Relaxed structures: Cd3W on amorphous Al2O3

The learned potential PET-MAD made the oxide and the electrode by melting and quenching. DFT then relaxed the atoms toward forces of 0.1 eV/Å.

A periodic stack of oxide and electrode (Al58Cd45O87W15), relaxed in r2SCAN:
205
Lattice="10.5 0 0 0 10.5 0 0 0 27.6414" pbc="T T T"
Al 10.033 3.483 0.241
O 1.886 6.184 0.511
O 6.849 6.191 0.546
Al 0.232 6.507 0.599
O 9.157 2.014 0.879
O 1.341 3.37 0.894
O 4.536 1.776 1.089
O 6.621 3.583 1.072
O 4.089 4.663 1.056
Al 7.367 1.946 1.169
O 9.891 5.061 1.223
O 2.415 9.586 1.174
Al 4.985 10.475 1.315
Al 9.99 0.509 1.37
O 6.724 0.269 1.466
O 5.563 8.52 1.48
Al 7.402 9.131 1.635
Al 5.013 3.336 1.81
Al 2.831 5.626 1.831
O 0.164 7.828 1.843
O 0.924 1.133 2.094
Al 7.01 6.081 2.325
Al 1.797 8.368 2.255
O 8.921 9.95 2.457
Al 1.48 2.943 2.605
O 3.098 7.254 2.583
O 7.842 7.652 2.623
Al 2.43 0.353 2.67
O 4.186 10.351 2.902
O 7.7 2.082 3.041
Al 9.611 4.762 2.955
Al 4.754 7.721 2.973
O 7.888 4.784 3.1
O 2.198 4.699 3.209
O 5.481 6.126 3.151
Al 9.486 7.875 3.204
O 2.741 1.985 3.412
O 10.451 3.311 3.417
O 5.428 3.453 3.504
O 1.573 9.529 3.602
Al 8.13 0.569 3.823
O 9.971 6.224 3.768
Al 7.261 3.465 4.201
O 4.946 8.508 4.531
Al 5.008 10.289 4.516
O 6.697 0.046 4.566
O 9.733 0.652 4.647
Al 4.93 4.773 4.626
Al 10.122 2.389 4.934
O 9.928 8.361 4.87
Al 2.402 5.161 5.006
Al 0.412 9.821 4.953
Al 2.894 2.171 5.175
O 3.869 6.16 5.171
O 8.609 3.096 5.352
O 3.508 3.789 5.393
O 6.45 4.58 5.471
Al 10.094 6.609 5.504
O 3.81 0.653 5.585
O 1.205 2.309 5.669
O 1.124 5.889 5.894
Al 4.641 7.528 6.006
O 1.309 10.024 6.382
O 8.789 6.065 6.459
Al 7.139 5.605 6.744
O 6.011 6.926 6.885
Al 2.973 10.146 6.927
O 3.709 8.595 6.962
Cd 0.498 1.202 7.707
Cd 9.213 3.913 7.777
Cd 8.213 0.861 8.325
Cd 1.429 5.893 8.386
Cd 5.967 6.988 9.209
Cd 3.096 8.032 9.29
Cd 3.037 0.763 9.405
Cd 6.816 4.124 9.428
Cd 0.925 3.353 9.475
Cd 6.071 1.305 9.939
Cd 10.415 0.295 10.317
Cd 3.914 3.502 10.354
Cd 0.453 7.527 10.716
Cd 5.263 9.14 10.949
Cd 8.309 9.103 11
Cd 8.619 5.953 11.35
Cd 9.16 2.982 11.728
W 1.78 2.035 11.893
Cd 1.199 4.853 11.934
Cd 5.468 5.743 11.875
Cd 2.014 9.632 11.937
W 4.13 1.1 12.131
W 6.247 3.059 12.308
Cd 2.831 7.056 12.572
W 6.752 0.578 12.784
Cd 9.912 0.6 13.112
W 3.516 3.485 13.224
Cd 7.201 7.761 13.262
W 7.718 4.568 13.772
Cd 10.172 6.241 13.928
Cd 4.554 9.217 13.883
W 2.261 0.888 14.272
Cd 0.395 3.183 14.311
W 7.837 2.139 14.517
W 4.785 6.395 14.576
W 5.115 1.389 14.65
W 5.522 4.034 14.949
W 2.463 5.384 14.975
Cd 2.307 8.384 15.323
Cd 7.255 9.761 15.353
Cd 10.25 9.806 15.477
W 3.063 2.983 15.91
Cd 7.268 6.399 16.068
Cd 9.035 3.975 16.369
W 3.533 0.442 16.509
Cd 0.013 7.113 16.516
Cd 0.727 1.66 16.892
W 4.144 5.278 16.876
Cd 4.97 8.161 16.907
Cd 5.926 2.562 17.327
Cd 8.523 1.095 17.375
Cd 1.199 4.546 17.546
Cd 8.223 8.481 17.875
Cd 6.056 10.408 18.227
Cd 2.463 7.151 18.261
Cd 0.511 9.472 18.343
Cd 3.247 2.411 18.689
Cd 9.236 5.803 18.72
Cd 6.359 4.958 18.862
Cd 3.213 9.92 19.17
O 2.65 3.727 20.396
Al 2.797 5.5 20.562
Al 8.744 4.351 20.963
O 3.785 8.705 20.993
O 8.315 2.493 21.103
O 7 4.843 21.126
O 6.82 10.016 21.081
O 9.501 8.217 21.202
O 0.046 3.569 21.371
O 6.308 7.589 21.359
O 1.677 6.765 21.471
Al 7.849 8.527 21.476
Al 5.34 9.113 21.642
Al 7.252 1.183 21.686
O 0.847 1.269 21.69
Al 1.791 2.923 21.694
O 4.114 5.67 21.79
Al 5.881 5.936 21.83
Al 10.469 7.073 22.047
Al 9.76 1.979 22.056
O 9.521 5.585 22.252
Al 2.847 7.932 22.268
O 5.843 1.681 22.467
O 8.726 0.56 22.633
O 2.954 1.792 22.771
O 1.847 9.242 22.922
Al 1.768 0.505 22.955
O 1.895 4.325 22.979
Al 0.106 4.415 23.101
O 7.745 8.528 23.293
O 4.892 9.401 23.279
Al 4.533 2.088 23.456
O 9.983 2.822 23.61
Al 3.335 5.174 23.608
O 6.205 5.975 23.624
O 4.617 3.84 23.821
O 3.31 7.057 23.772
O 0.238 7.4 23.878
Al 8.476 9.993 23.981
Al 6.872 7.437 24.383
O 0.965 0.329 24.534
Al 6.156 4.408 24.477
Al 0.935 8.974 24.478
O 7.445 3.232 24.61
O 7.071 0.083 24.833
O 10.154 4.923 24.799
Al 5.431 9.968 24.794
O 4.722 1.154 25.026
Al 9.738 6.55 25.127
O 9.637 9.295 25.123
Al 9.345 3.332 25.196
O 8.057 6.796 25.435
Al 7.343 1.674 25.48
O 3.06 5.384 25.47
O 9.053 1.491 25.604
Al 3.303 7.16 25.57
O 5.821 8.339 25.559
O 2.256 8.65 25.843
Al 0.168 0.916 26.038
O 5.813 4.691 26.196
O 0.396 2.836 26.341
O 3.637 3.095 26.644
Al 4.736 1.653 26.822
O 8.673 4.031 26.823
Al 4.125 4.931 26.84
O 10.178 7.261 26.77
Al 9.217 8.783 26.769
O 1.894 0.919 26.852
O 6.525 1.79 26.995
O 4.399 6.857 26.989
Al 2.014 2.664 27.065
Al 2.677 9.88 27.107
O 4.417 10.305 27.202
Al 6.024 7.642 27.323
Al 7.124 4.637 27.369
O 10.128 10.188 27.449
O 7.674 8.659 27.589

A periodic stack of oxide and electrode (Al58Cd45O87W15), relaxed in r2SCAN:
205
Lattice="10.5 0 0 0 10.5 0 0 0 28.2314" pbc="T T T"
Al 2.703 5.793 0.233
O 6.061 3.461 0.316
O 8.884 4.299 0.403
Al 0.221 0.409 0.505
O 6.29 5.937 0.474
Al 5.602 1.78 0.624
O 2.829 4.071 0.564
O 3.848 1.325 0.718
O 1.574 9.751 0.91
Al 3.39 10.073 0.87
O 0.885 5.974 0.985
Al 2.551 2.498 1.056
Al 0.972 7.816 1.09
Al 7.288 4.648 1.231
Al 5.523 7.479 1.202
O 9.634 8.14 1.37
Al 9.998 5.124 1.529
O 3.908 6.567 1.549
O 4.812 9.32 1.645
O 10.033 1.079 1.985
O 6.072 1.317 2.242
O 8.574 5.974 2.263
O 7.914 9.657 2.615
O 0.092 4.02 2.741
O 6.47 7.557 2.678
O 1.765 7.718 2.724
Al 8.325 7.869 2.749
Al 6.149 10.064 2.723
O 2.136 2.231 2.771
O 7.204 3.99 2.851
Al 0.365 2.301 2.987
Al 3.111 6.496 3.169
Al 9.065 0.329 3.452
Al 6.47 2.565 3.619
O 2.517 4.918 3.74
Al 7.933 5.383 3.904
O 7.717 1.351 4.123
O 4.728 2.87 4.132
Al 0.904 8.286 4.14
Al 2.909 3.109 4.236
Al 0.682 4.872 4.345
O 10.036 9.396 4.262
O 5.678 9.489 4.304
O 10.232 1.47 4.363
O 8.302 7.235 4.43
Al 5.881 7.569 4.433
O 4.041 7.271 4.534
O 6.277 5.777 4.66
O 9.358 4.774 4.815
O 0.768 6.653 4.893
O 2.067 9.182 5.1
O 1.264 3.357 5.18
O 6.89 3.238 5.475
O 3.222 1.697 5.665
Al 7.768 1.649 5.941
Al 0.237 2.077 5.922
Al 4.889 2.422 5.938
Al 3.234 8.071 5.927
Al 2.575 0.126 6.089
Al 6.234 4.78 6.116
Al 5.765 9.818 6.054
Al 9.943 9.774 6.109
Al 8.091 7.34 6.216
O 6.497 8.144 6.193
O 8.461 0.069 6.321
O 5.995 1.054 6.329
O 0.827 0.467 6.547
O 4.031 9.562 6.536
O 9.233 2.701 6.633
Al 9.152 4.489 6.573
O 4.79 4.015 6.729
Al 0.595 6.798 6.723
O 9.726 8.06 6.707
O 7.737 5.611 6.801
O 2.211 7.323 7.104
O 10.473 5.316 7.293
Cd 4.393 4.872 8.887
Cd 2.315 7.824 9.428
Cd 7.022 2.173 9.598
Cd 1.634 0.328 9.774
Cd 3.937 2.179 9.928
Cd 7.42 4.934 9.922
Cd 5.521 7.181 9.942
Cd 10.409 6.104 9.995
Cd 4.343 9.854 10.094
Cd 7.3 9.893 10.186
Cd 2.118 4.323 10.617
Cd 9.687 0.884 11.14
Cd 0.329 8.671 11.434
Cd 9.901 3.677 11.589
Cd 8.18 7.217 11.553
Cd 3.432 6.951 12.108
Cd 5.686 1.068 12.291
Cd 4.183 3.61 12.46
W 5.799 8.73 12.455
Cd 1.695 1.915 12.663
Cd 7.218 3.323 12.678
Cd 5.894 5.78 12.78
Cd 0.965 5.631 12.947
W 8.14 9.79 12.938
Cd 3.273 10.134 13.096
Cd 9.368 1.928 13.964
W 9.786 7.775 13.964
W 0.42 10.006 14.04
Cd 8.798 4.968 14.441
W 2.049 7.923 14.428
W 7.263 7.658 14.454
W 4.665 7.925 14.707
Cd 3.367 5.194 14.926
W 5.921 10.215 14.938
Cd 4.07 2.153 15.01
Cd 1.227 3.375 15.233
W 8.43 9.873 15.535
Cd 6.906 2.404 15.663
Cd 6.13 5.378 15.783
W 0.62 6.271 15.838
Cd 3.121 10.155 16.111
W 0.488 8.778 16.421
Cd 0.311 1.129 16.626
W 8.627 7.104 16.59
Cd 3.045 7.362 17.149
W 6.115 8.163 17.097
Cd 9.697 4.204 17.216
W 6.413 0.058 17.545
Cd 2.132 4.559 17.841
W 8.829 9.388 17.913
Cd 7.077 4.144 18.15
Cd 3.095 1.847 18.289
Cd 8.685 1.776 18.359
Cd 4.808 5.656 18.464
Cd 0.247 6.948 18.788
Cd 1.188 9.872 18.915
Cd 4.23 9.565 19.044
Cd 7.615 6.879 19.227
Cd 5.717 2.103 19.6
Cd 7.28 10.127 20.242
O 3.664 8.471 21.059
O 1.165 10.173 21.194
O 10.349 2.277 21.293
Al 0.597 6.454 21.345
O 6.559 7.026 21.358
Al 10.292 0.628 21.747
O 9.065 9.846 21.664
O 5.848 2.802 21.836
O 1.446 4.938 21.758
Al 4.901 7.468 21.798
Al 2.259 9.065 21.919
O 4.355 5.645 22.002
O 9.441 6.834 22.173
Al 0.617 3.408 22.331
Al 5.582 4.411 22.45
Al 7.7 6.595 22.588
O 1.615 7.482 22.553
Al 2.955 4.659 22.726
Al 9.328 8.544 22.76
O 2.27 2.969 22.974
O 6.983 0.333 23.147
O 5.173 8.609 23.197
Al 5.894 1.751 23.255
O 6.993 5.138 23.321
O 2.417 9.917 23.517
O 10.068 0.902 23.631
O 10.199 4.107 23.615
O 7.824 8.049 23.644
O 4.522 3.78 23.792
O 4.433 0.995 23.998
Al 8.361 1.082 24.141
O 10.356 8.93 24.108
Al 6.696 9.324 24.121
Al 2.014 7.048 24.233
Al 3.126 2.176 24.305
O 7.247 2.525 24.295
O 2.839 5.52 24.311
Al 4.059 9.556 24.251
Al 0.913 10.406 24.514
Al 7.24 4.215 24.852
Al 10.339 4.964 25.05
O 3.107 8.133 25.141
O 1.718 1.344 25.231
O 0.531 6.607 25.152
Al 4.022 4.663 25.403
O 7.996 10.361 25.399
O 5.5 9.464 25.451
O 8.655 4.789 25.738
Al 10.259 8.148 25.692
O 3.174 3.158 25.871
O 5.845 4.569 25.902
O 0.99 9.412 26.19
O 0.451 3.934 26.438
Al 1.61 2.583 26.507
O 8.796 2.157 26.691
Al 2.51 8.647 26.708
O 9.108 7.718 26.838
Al 8.053 0.676 26.954
Al 9.269 3.728 27.033
O 3.893 5.577 27.041
Al 5.621 9.602 27.174
O 3.845 9.546 27.459
O 6.361 0.688 27.637
Al 5.419 4.867 27.6
O 2.096 7.475 27.907
O 9.185 10.275 27.994
O 1.256 1.816 28.133
O 6.681 8.523 28.173
Al 8.555 8.584 28.183

A periodic stack of oxide and electrode (Al58Cd45O87W15), relaxed in r2SCAN:
205
Lattice="10.5 0 0 0 10.5 0 0 0 28.0295" pbc="T T T"
O 5.128 2.281 0.163
O 0.231 7.255 0.204
O 4.487 5.218 0.296
O 6.446 10.239 0.313
O 7.282 4.007 0.386
Al 6.358 8.537 0.483
O 0.933 1.536 0.727
Al 5.611 3.918 0.691
Al 1.114 3.304 0.874
O 8.051 8.008 0.877
Al 2.908 5.181 1.11
Al 6.202 1.17 1.169
O 1.012 9.445 1.266
O 4.91 8.163 1.366
Al 8.433 3.44 1.531
O 7.888 1.7 1.765
O 2.691 3.527 1.762
O 10.182 3.828 1.77
O 2.187 6.489 2.009
Al 0.806 7.721 1.957
Al 1.285 0.453 2.131
O 5.304 3.894 2.474
O 5.214 1.289 2.644
O 9.766 6.805 2.648
Al 8.169 7.606 2.69
O 6.606 6.683 2.763
Al 8.582 0.563 2.942
O 2.796 0.906 2.867
Al 3.824 2.649 2.854
O 8.158 4.451 2.95
Al 5.059 7.58 2.972
O 10.353 0.573 3.131
O 7.996 9.386 3.151
Al 6.498 4.969 3.263
Al 9.875 5.081 3.293
Al 4.263 0.134 3.569
O 4.157 6.287 3.78
Al 2.334 6.454 3.833
O 1.384 8.043 3.783
O 4.823 9.02 4.029
O 1.009 5.213 4.061
O 3.264 3.196 4.495
O 8.403 1.093 4.612
O 8.063 7.434 4.774
Al 10.343 0.667 4.941
O 6.534 5.017 4.986
Al 8.051 9.163 4.97
O 4.25 0.856 5.153
O 0.316 2.339 5.189
O 9.36 4.945 5.221
Al 0.704 8.641 5.354
O 9.681 9.565 5.4
O 1.445 10.311 5.526
Al 1.848 3.076 5.657
Al 4.331 5.98 5.665
Al 7.929 5.964 5.692
O 2.588 6.226 5.656
Al 4.339 2.575 5.869
Al 0.872 5.747 5.86
Al 5.176 8.98 5.905
O 6.761 9.975 5.889
Al 7.424 1.271 6.099
O 6.101 2.448 6.126
Al 9.76 3.445 6.194
O 5.374 7.273 6.166
Al 2.947 0.309 6.303
O 0.275 7.285 6.352
O 4.568 4.38 6.496
Al 6.329 4.163 6.586
O 0.873 4.189 6.686
O 2.813 2.054 6.766
O 8.61 2.358 6.879
O 3.837 9.479 6.889
O 7.555 5.212 7.242
Cd 0.237 7.499 8.829
Cd 8.431 9.104 8.833
Cd 5.134 7.668 9.018
Cd 5.873 10.372 8.961
Cd 8.285 1.463 9.295
Cd 7.797 6.336 9.301
Cd 0.366 10.397 9.723
Cd 10.406 4.729 9.913
Cd 5.181 2.341 9.996
Cd 2.186 2.539 10.046
Cd 3.279 9.926 10.11
Cd 2.393 6.285 10.219
Cd 5.129 5.295 10.639
Cd 7.601 3.842 10.77
W 10.09 2.323 11.347
W 1.619 0.745 12.248
Cd 7.944 7.296 12.214
Cd 2.002 8.385 12.163
Cd 4.745 0.545 12.32
Cd 4.981 7.888 12.268
Cd 9.422 9.75 12.256
W 3.858 3.293 12.444
W 1.407 3.819 12.564
Cd 7.615 1.591 12.77
W 3.14 5.735 12.884
Cd 9.129 4.527 13.06
Cd 6.189 4.927 13.296
Cd 0.076 6.922 13.624
W 10.341 1.897 13.872
Cd 6.703 9.468 13.95
W 2.58 1.888 14.337
W 0.761 9.737 14.44
Cd 3.726 9.602 14.478
Cd 5.532 2.064 14.701
W 3.523 4.326 14.958
W 0.938 4.226 15.142
W 8.982 0.101 15.224
Cd 5.21 6.982 15.196
Cd 8.439 6.075 15.444
Cd 2.312 7.085 15.363
Cd 8.604 3.133 15.811
Cd 6.103 4.451 16.185
W 0.747 1.69 16.379
W 10.395 8.289 16.516
Cd 7.415 8.425 16.641
W 1.896 9.858 16.726
Cd 6.837 1.024 17.141
Cd 3.917 1.491 17.06
Cd 4.625 9.109 17.354
Cd 10.331 5.495 17.565
W 9.59 10.409 17.615
Cd 2.278 3.924 17.67
Cd 2.13 7.389 18.296
Cd 4.903 3.719 18.735
Cd 7.642 5.122 18.659
Cd 9.669 2.833 18.794
Cd 4.971 6.624 18.887
Cd 1.555 1.026 19.051
Cd 9.62 7.739 19.334
Cd 7.541 9.845 19.451
O 4.323 7.555 21.032
O 5.969 10.169 21.112
O 9.479 3.011 21.267
O 2.585 4.939 21.262
Al 3.044 6.54 21.636
O 6.601 2.652 21.743
O 1.508 7.475 21.712
Al 4.719 9.093 21.716
O 1.452 2.127 21.804
O 3.101 10.02 21.796
Al 8.073 3.745 21.856
O 7.932 5.556 21.899
Al 9.191 6.876 21.894
O 0.243 10.356 22.039
Al 6.791 0.879 22.056
Al 1.543 9.163 22.077
Al 10.213 1.709 22.201
O 3.834 2.468 22.241
Al 2.357 3.6 22.228
O 8.499 0.787 22.398
Al 2.758 1.096 22.471
Al 5.258 3.325 22.695
O 5.295 5.035 22.688
O 8.488 8.276 22.655
Al 9.245 9.766 22.887
Al 6.839 5.482 23.304
O 10.173 6.318 23.432
O 5.029 8.704 23.423
O 3.077 6.638 23.475
O 6.04 0.694 23.651
O 7.783 3.898 23.709
Al 1.342 7.038 23.725
O 1.375 8.802 23.823
O 10.351 2.387 23.945
O 2.19 0.833 24.125
O 2.309 3.734 24.054
Al 4.521 7.162 24.339
O 6.416 6.703 24.479
O 5.219 3.188 24.552
O 9.682 10.075 24.582
Al 8.965 3.091 24.81
Al 5.439 9.802 24.792
Al 0.968 10.148 24.92
Al 6.198 1.806 25.011
Al 1.493 2.296 24.967
Al 3.719 4.018 25.152
Al 9.857 5.978 25.179
O 7.924 1.717 25.547
O 1.036 6.455 25.508
O 7.122 9.386 25.497
O 4.238 5.674 25.616
Al 7.197 7.626 25.726
O 4.306 8.54 25.7
O 9.543 4.399 25.761
O 5.106 0.741 25.896
Al 8.546 10.492 25.853
O 0.702 1.154 26.116
O 8.862 7.228 26.133
O 3.029 2.743 26.239
O 1.381 9.234 26.414
Al 3.046 8.978 26.904
Al 3.973 1.445 27.045
Al 4.565 6.543 27.132
O 6.151 7.344 27.146
Al 1.396 6.441 27.203
O 9.46 9.902 27.3
O 2.962 7.263 27.495
Al 0.814 0.072 27.567
O 3.091 0.076 27.654
Al 9.328 8.138 27.675
O 1.62 4.806 27.933

A periodic stack of oxide and electrode (Al58Cd45O87W15), relaxed in r2SCAN:
205
Lattice="10.5 0 0 0 10.5 0 0 0 28.8856" pbc="T T T"
O 7.981 9.927 0.129
Al 3.797 1.572 0.223
O 4.628 3.149 0.159
Al 9.452 5.597 0.436
O 5.743 7.832 0.392
O 5.037 0.173 0.563
O 8.891 3.867 0.664
Al 2.326 5.913 0.683
Al 4.3 8.95 0.739
Al 9.871 9.916 0.663
Al 6.225 3.535 0.758
O 1.269 9.909 0.75
Al 6.738 0.308 0.985
O 9.914 1.138 1.023
O 7.138 2.037 0.984
O 8.3 6.661 1.033
O 0.603 5.515 1.067
O 2.866 7.498 1.237
Al 1.301 1.175 1.449
Al 6.692 6.744 1.528
Al 8.899 2.401 1.729
O 5.851 5.097 1.694
O 3.174 1.633 2.044
O 9.618 9.012 2.147
O 2.732 4.898 2.174
O 0.589 2.788 2.46
O 4.143 9.248 2.529
Al 0.99 4.518 2.582
O 6.913 10.047 2.634
Al 4.388 5.059 2.781
Al 3.131 7.859 2.928
O 1.017 0.347 3.204
O 6.997 7.486 3.167
Al 8.173 8.857 3.172
O 8.226 2.384 3.31
O 4.383 6.692 3.421
Al 0.35 9.234 3.424
Al 3.855 2.234 3.563
Al 5.368 9.972 3.603
O 5.277 1.201 3.948
O 4.715 3.788 3.923
O 1.677 8.108 3.898
Al 0.89 1.905 4.006
O 0.212 4.937 4.039
Al 7.053 1.738 4.406
Al 5.756 7.238 4.441
O 9.422 8.819 4.495
O 2.409 2.696 4.569
O 5.287 8.831 4.923
O 7.709 0.353 5.228
O 6.124 5.779 5.302
O 10.481 1.512 5.406
O 2.512 5.878 5.469
Al 1.723 7.395 5.637
O 6.733 2.9 5.696
Al 5.468 4.142 5.739
Al 10.331 5.147 5.711
Al 2.535 4.164 5.785
O 0.062 6.898 6.106
Al 9.098 0.625 6.16
Al 9.337 8.196 6.168
O 8.748 4.754 6.391
O 0.917 3.931 6.572
O 4.007 3.871 6.629
Al 7.373 5.899 6.612
O 7.827 7.53 6.569
O 2.053 8.819 6.606
Al 0.354 2.315 6.987
O 9.866 9.709 6.967
Cd 4.43 9.317 7.124
Al 7.747 3.332 7.15
O 9.078 2.086 7.284
O 6.505 4.642 7.505
O 1.323 1.104 7.743
Al 1.074 9.845 7.693
Cd 5.278 1.077 8.526
Cd 4.477 5.224 8.633
Cd 5.458 7.807 9.353
Cd 7.733 2.088 9.691
Cd 2.476 1.511 9.779
Cd 1.607 8.854 10.2
Cd 9.684 10.293 10.645
Cd 2.638 4.316 10.735
Cd 9.955 6.893 10.807
Cd 6.751 9.917 10.962
Cd 5.101 2.513 11.092
Cd 0.236 2.571 11.375
Cd 8.306 4.546 11.403
Cd 3.972 9.977 11.392
Cd 6.998 7.098 11.758
W 8.199 1.507 12.444
Cd 4.707 5.427 12.508
Cd 2.139 7.617 12.753
Cd 1.191 4.503 13.27
W 5.901 0.869 13.419
W 6.477 3.357 13.504
Cd 7.885 9.139 13.585
Cd 3.49 2.895 13.783
W 9.024 3.433 13.967
Cd 10.024 6.67 13.971
Cd 3.354 10.135 14.071
Cd 0.11 0.938 14.196
Cd 4.913 7.781 14.411
W 7.322 6.013 14.551
W 7.87 1.226 15.181
W 5.051 5.047 15.435
Cd 2.345 6.163 15.409
Cd 1.083 9.023 15.528
W 5.353 2.278 15.806
Cd 0.401 3.58 16.108
W 7.707 3.976 16.07
Cd 5.791 9.877 16.088
Cd 2.454 1.128 16.171
Cd 8.651 8.764 16.286
W 6.511 6.733 16.814
W 3.411 3.729 16.957
Cd 9.434 6.089 17.024
Cd 9.967 0.681 17.211
W 7.139 1.727 17.679
Cd 1.122 7.682 17.923
Cd 3.523 9.288 17.866
W 5.875 4.295 17.988
Cd 3.831 6.393 18.155
W 4.621 1.49 18.268
Cd 1.447 2.143 18.664
Cd 9.138 3.626 18.727
Cd 1.26 5.01 18.716
Cd 6.679 9.267 18.716
W 3.948 3.675 19.483
Cd 7.158 6.485 19.584
Cd 8.686 0.7 19.867
Cd 2.853 0.407 20.296
Cd 6.659 2.95 20.298
O 8.95 6.145 20.912
Cd 5.535 0.576 21.234
Al 10 4.694 21.258
O 3.607 4.095 21.632
O 0.484 3.195 21.821
Al 9.893 7.303 21.788
O 0.304 8.779 21.85
O 9.255 0.772 22.041
O 0.611 5.94 22.087
Al 2.23 3.056 22.303
O 2.404 1.312 22.354
O 6.397 5.993 22.392
O 8.654 3.89 22.47
Al 9.64 2.359 22.631
Al 4.815 5.065 22.566
O 8.54 8.143 22.754
Al 9.168 9.836 23.064
Al 1.986 5.886 23.237
O 3.758 6.415 23.167
O 3.016 9.319 23.187
Al 7.385 4.753 23.312
Al 1.315 8.904 23.257
Al 3.671 0.643 23.417
Al 7.117 7.325 23.385
O 5.833 3.964 23.721
O 2.039 4.17 23.7
Al 4.053 8.079 24.011
O 5.858 8.375 23.976
O 1.452 7.328 24.125
O 0.127 9.845 24.19
O 7.859 10.358 24.214
O 3.713 2.297 24.306
O 9.626 2.225 24.401
O 7.814 6.048 24.534
Al 6.235 10.032 24.882
O 4.504 10.428 24.864
Al 5.299 2.726 24.962
Al 2.809 3.744 25.281
Al 8.35 1.317 25.419
O 6.592 1.63 25.415
O 10.292 5.169 25.426
Al 10.312 3.393 25.608
O 2.49 5.527 25.716
Al 0.966 6.567 25.743
O 3.652 8.126 25.731
O 10.033 7.722 25.785
Al 10.425 9.496 25.909
Al 8.843 6.402 26.039
O 1.449 2.762 26.085
O 4.42 3.723 26.17
O 8.983 10.431 26.423
O 8.945 2.774 26.639
Al 4.104 9.81 26.565
O 5.91 9.364 26.672
O 1.377 10.201 26.702
Al 3.335 6.681 26.838
O 5.135 6.303 26.984
O 7.741 7.611 26.971
Al 1.985 1.365 27.104
O 3.704 0.974 27.246
O 1.642 7.272 27.354
Al 6.048 7.71 27.428
Al 8.432 9.142 27.531
O 9.087 5.428 27.576
Al 4.811 4.547 27.675
Al 8.312 3.858 27.825
O 6.614 4.202 28.032
Al 1.56 8.943 28.131
O 10.118 8.886 28.094
O 3.436 8.99 28.088
O 3.314 5.401 28.262
O 1.961 1.851 28.788
